Relaxed structures: P42/mnm CrO2(110) on C2/m AlWO4(20-1)

2 cells of CrO2(110) on 1 of AlWO4(20-1), with [001] along [010]; the film is strained by +1.1% and −2.0% in the plane and +0.5% along its normal. The learned potential PET-MAD placed the film on the substrate, for up to three pairs of terminations. DFT then relaxed up to 6 Å on each side of the interface, with the rest of the substrate held and the rest of the film rigid, and the same atoms of each slab alone.

The interface (14 Al, 16 Cr, 88 O and 14 W atoms), relaxed in r2SCAN+rVV10:
132
Lattice="5.7096 0 0 2.8548 6.3002 0 0 0 50.4" pbc="T T F"
O 5.712 0.028 7.659
O 5.709 6.24 7.91
O 1.408 1.936 9.035
O 4.301 1.933 9.034
O 4.245 4.303 9.029
O 7.173 4.305 9.029
W 4.185 6.264 9.048
W 7.238 6.264 9.052
Al 5.71 3.148 9.235
Al 2.855 3.077 9.395
O 5.709 6.297 10.405
O 2.853 6.253 10.53
O 5.707 3.159 11.007
O 2.856 3.108 11.18
Al 2.854 0.025 12.331
O 1.387 1.226 12.423
O 4.321 1.225 12.424
O 4.31 5.04 12.427
O 7.109 5.04 12.426
W 4.411 3.133 12.493
W 7.009 3.134 12.494
Al 2.854 6.242 12.537
O 2.855 3.146 13.773
O 5.71 3.112 13.961
O 2.855 0.006 14.262
O 2.855 6.273 14.451
Al 2.855 3.166 15.645
O 4.303 4.386 15.744
O 7.116 4.386 15.744
W 4.407 6.286 15.749
W 7.012 6.286 15.749
O 1.448 1.886 15.754
O 4.261 1.886 15.754
Al 5.71 3.106 15.853
O 2.855 6.3 17.048
O 5.71 6.266 17.236
O 2.855 3.16 17.537
O 5.71 3.126 17.726
Al 5.71 0.02 18.921
O 1.448 1.239 19.02
O 4.261 1.239 19.02
W 1.552 3.14 19.024
W 4.157 3.14 19.024
O 4.261 5.04 19.029
O 7.158 5.04 19.029
Al 5.71 6.26 19.128
O 5.71 3.153 20.323
O 2.855 3.119 20.511
O 5.71 0.014 20.813
O 5.71 6.28 21.001
Al 5.71 3.173 22.196
O 1.407 1.893 22.305
O 4.303 1.893 22.305
O 4.261 4.393 22.295
O 7.158 4.393 22.295
W 4.157 6.293 22.3
W 7.262 6.293 22.3
Al 2.855 3.113 22.404
O 2.855 0.006 23.598
O 2.855 6.273 23.787
O 5.71 3.167 24.088
O 2.855 3.133 24.277
Al 2.855 0.029 25.475
O 1.406 1.247 25.563
O 4.303 1.247 25.563
W 4.403 3.148 25.588
W 7.016 3.148 25.588
O 4.304 5.048 25.573
O 7.115 5.048 25.573
Al 2.855 6.267 25.67
O 2.855 3.163 26.889
O 5.71 3.126 27.069
O 2.855 0.015 27.361
O 2.855 6.294 27.529
W 1.535 0.001 28.833
W 4.175 0 28.833
O 1.454 1.899 28.866
O 4.255 1.898 28.866
Al 2.855 3.178 28.879
O 4.295 4.404 28.858
O 7.124 4.403 28.858
Al 5.709 3.122 28.968
O 5.709 0.009 30.112
O 5.71 6.29 30.273
O 5.71 3.144 30.8
O 2.855 3.168 30.785
Cr 1.431 3.155 32.039
Cr 4.277 3.155 32.039
Cr 5.709 0.005 32.127
O 1.433 1.244 32.095
O 4.277 1.244 32.096
O 4.283 5.065 32.1
O 7.136 5.065 32.1
Cr 2.854 0.005 32.208
O 2.854 3.153 33.293
O 5.709 3.156 33.295
O 2.854 0.005 34.019
O 5.709 0.008 33.991
Cr 1.421 0.006 35.239
Cr 4.287 0.006 35.239
O 1.425 1.91 35.208
O 4.284 1.91 35.208
Cr 2.854 3.156 35.186
Cr 5.709 3.156 35.184
O 4.281 4.402 35.207
O 7.139 4.402 35.207
O 2.854 0.006 36.455
O 5.709 0.006 36.455
O 2.854 3.156 37.114
O 5.709 3.156 37.114
Cr 2.854 0.006 38.35
Cr 5.709 0.006 38.35
O 1.427 1.249 38.35
O 4.282 1.249 38.35
Cr 4.282 3.156 38.35
Cr 7.137 3.156 38.35
O 4.282 5.062 38.35
O 7.137 5.062 38.35
O 2.854 3.156 39.586
O 5.709 3.156 39.586
O 2.854 0.006 40.246
O 5.709 0.006 40.246
Cr 1.427 0.006 41.482
Cr 4.282 0.006 41.482
O 1.427 1.912 41.482
O 4.282 1.912 41.482
Cr 2.854 3.156 41.482
Cr 5.709 3.156 41.482
O 4.282 4.399 41.482
O 7.137 4.399 41.482
O 2.854 0.006 42.718
O 5.709 0.006 42.718

The slab of C2/m AlWO4(20-1) alone (14 Al, 56 O and 14 W atoms), relaxed in r2SCAN+rVV10:
84
Lattice="5.7096 0 0 2.8548 6.3002 0 0 0 35.84" pbc="T T F"
O 5.712 0.028 6.556
O 5.709 6.24 6.807
O 1.408 1.936 7.932
O 4.301 1.933 7.931
O 4.245 4.303 7.926
O 7.173 4.305 7.926
W 4.185 6.264 7.945
W 7.238 6.264 7.949
Al 5.71 3.148 8.132
Al 2.855 3.077 8.292
O 5.709 6.297 9.302
O 2.853 6.253 9.427
O 5.707 3.159 9.904
O 2.856 3.108 10.077
Al 2.854 0.025 11.228
O 1.387 1.226 11.32
O 4.321 1.225 11.321
O 4.31 5.04 11.324
O 7.109 5.04 11.324
W 4.411 3.133 11.39
W 7.009 3.134 11.391
Al 2.854 6.242 11.434
O 2.855 3.146 12.669
O 5.71 3.112 12.858
O 2.855 0.006 13.159
O 2.855 6.273 13.348
Al 2.855 3.166 14.542
O 4.303 4.386 14.641
O 7.116 4.386 14.641
W 4.407 6.286 14.646
W 7.012 6.286 14.646
O 1.448 1.886 14.651
O 4.261 1.886 14.651
Al 5.71 3.106 14.75
O 2.855 6.3 15.945
O 5.71 6.266 16.133
O 2.855 3.16 16.434
O 5.71 3.126 16.623
Al 5.71 0.02 17.818
O 1.448 1.239 17.916
O 4.261 1.239 17.916
W 1.552 3.14 17.922
W 4.157 3.14 17.922
O 4.261 5.04 17.926
O 7.158 5.04 17.926
Al 5.71 6.26 18.025
O 5.71 3.153 19.22
O 2.855 3.119 19.409
O 5.71 0.014 19.71
O 5.71 6.28 19.898
Al 5.71 3.173 21.093
O 1.407 1.893 21.202
O 4.303 1.893 21.202
O 4.261 4.393 21.192
O 7.158 4.393 21.192
W 4.157 6.293 21.197
W 7.262 6.293 21.197
Al 2.855 3.113 21.301
O 2.855 0.006 22.495
O 2.855 6.273 22.684
O 5.71 3.167 22.985
O 2.855 3.133 23.174
Al 2.855 0.022 24.426
O 1.411 1.246 24.494
O 4.298 1.246 24.494
W 4.408 3.145 24.451
W 7.011 3.145 24.451
O 4.306 5.044 24.506
O 7.113 5.044 24.506
Al 2.855 6.265 24.636
O 2.855 3.161 25.743
O 5.71 3.118 25.936
O 2.855 0.022 26.378
O 5.71 0.003 26.512
Al 2.855 3.277 27.544
Al 5.71 3.221 27.724
O 4.283 4.406 27.846
O 7.136 4.406 27.847
W 1.543 0.099 27.885
W 4.167 0.099 27.885
O 1.468 2.035 27.922
O 4.241 2.035 27.922
O 5.71 0.172 29.048
O 5.71 6.032 29.257

The strained slab of P42/mnm CrO2(110) alone (16 Cr and 32 O atoms), relaxed in r2SCAN+rVV10:
48
Lattice="5.7096 0 0 2.8548 6.3002 0 0 0 25.6" pbc="T T F"
O 2.867 3.16 6.902
O 5.722 3.16 6.907
O 1.437 1.216 7.987
O 4.292 1.216 7.989
Cr 4.269 3.162 7.965
Cr 7.127 3.162 7.963
O 4.291 5.107 7.988
O 7.146 5.107 7.987
Cr 0.01 0.012 8.25
Cr 2.864 0.011 8.25
O 2.842 3.161 9.31
O 5.698 3.161 9.31
O 2.856 0.011 10.001
O 5.711 0.011 10.001
O 1.424 1.915 11.22
O 4.279 1.915 11.22
Cr 2.855 3.161 11.185
Cr 5.71 3.161 11.183
O 4.279 4.408 11.22
O 7.134 4.408 11.221
Cr 1.427 0.011 11.276
Cr 4.282 0.011 11.277
O 2.853 0.011 12.47
O 5.708 0.011 12.47
O 2.853 3.161 13.13
O 5.708 3.161 13.13
Cr 2.853 0.011 14.366
Cr 5.708 0.011 14.366
O 1.426 1.255 14.366
O 4.281 1.255 14.366
Cr 4.281 3.161 14.366
Cr 7.136 3.161 14.366
O 4.281 5.068 14.366
O 7.136 5.068 14.366
O 2.853 3.161 15.602
O 5.708 3.161 15.602
O 2.853 0.011 16.261
O 5.708 0.011 16.261
Cr 1.426 0.011 17.497
Cr 4.281 0.011 17.497
O 1.426 1.918 17.497
O 4.281 1.918 17.497
Cr 2.853 3.161 17.497
Cr 5.708 3.161 17.497
O 4.281 4.405 17.497
O 7.136 4.405 17.497
O 2.853 0.011 18.734
O 5.708 0.011 18.734
